Relaxed surfaces of GeSi (F-43m)

Miller indices refer to the conventional cell with roughly a = 5.5 Å. A slab's termination, or an adsorbate's site, needn't be the most stable one. Unless it was free, the lattice is the bulk crystal's, which may come from another functional.

A (110) slab with C added as an adsorbate (CGe8Si8), relaxed in RPBE with the first 8 atoms held:
17
Lattice="3.9892 5.6416 0 -3.9892 5.6416 0 0 0 19.8839" pbc="T T F"
Ge 0 5.584 5.383
Ge 0 11.226 5.383
Si -1.995 6.756 6.206
Si 1.995 6.756 6.206
Si 0 4.425 7.601
Si 0 10.066 7.601
Ge -1.995 2.982 7.723
Ge 1.995 2.982 7.723
Ge 0.014 0.118 9.695
Ge -0.014 5.76 9.695
Si 1.995 7.131 9.684
Si -1.995 7.291 9.851
C 1.995 3.047 11.144
Si 0.209 3.862 11.262
Si -0.209 9.504 11.262
Ge 1.995 8.171 11.908
Ge 1.995 4.153 12.939
